Relaxed structures: Fm-3m Al(100) on I4/mmm Ba2SnO4(001)

2 cells of Al(100) on 1 of Ba2SnO4(001), with [010] along [010]; the film is strained by +4.2% and +4.2% in the plane and −3.9% along its normal. The learned potential PET-MAD placed the film on the substrate, for up to three pairs of terminations. DFT then relaxed up to 6 Å on each side of the interface, with the rest of the substrate held and the rest of the film rigid, and the same atoms of each slab alone.

The interface (Al12Ba6O12Sn3), relaxed in r2SCAN+rVV10:
33
Lattice="4.1438 0 0 0 4.1438 0 0 0 43.2" pbc="T T F"
O 4.139 0.004 6.594
Ba 2.072 2.072 6.691
O 2.069 0.001 8.636
Sn 4.14 0.001 8.633
O 4.142 2.074 8.636
Ba 2.067 2.071 10.578
O 4.143 0.005 10.702
O 2.072 2.072 13.199
Ba 0 0 13.323
O 2.072 0 15.27
O 0 2.072 15.27
Sn 2.072 2.072 15.27
Ba 0 0 17.216
O 2.072 2.072 17.34
O 0.053 0 19.844
Ba 2.116 2.072 19.966
Sn 0.056 0 21.905
O 2.13 0 21.927
O 0.061 2.072 21.93
Ba 2.127 2.072 23.885
O 0.059 0 24.014
Al 4.116 0 25.889
Al 1.15 2.072 27.114
Al 1.097 0 28.882
Al 3.179 2.072 28.888
Al 3.197 0 30.808
Al 1.145 2.072 30.881
Al 1.145 0 32.896
Al 3.217 2.072 32.896
Al 1.146 2.07 34.835
Al 3.218 4.142 34.835
Al 3.217 2.07 36.794
Al 1.145 4.142 36.794

The strained slab of Fm-3m Al(100) alone (Al12), relaxed in r2SCAN+rVV10:
12
Lattice="4.1438 0 0 0 4.1438 0 0 0 23.04" pbc="T T F"
Al 3.353 0.004 6.416
Al 1.281 2.076 6.416
Al 1.281 0.004 8.416
Al 3.353 2.076 8.416
Al 3.353 0.004 10.382
Al 1.281 2.075 10.382
Al 1.281 0.003 12.495
Al 3.353 2.075 12.495
Al 3.354 0.002 14.434
Al 1.282 2.073 14.434
Al 1.281 0.001 16.394
Al 3.353 2.073 16.394
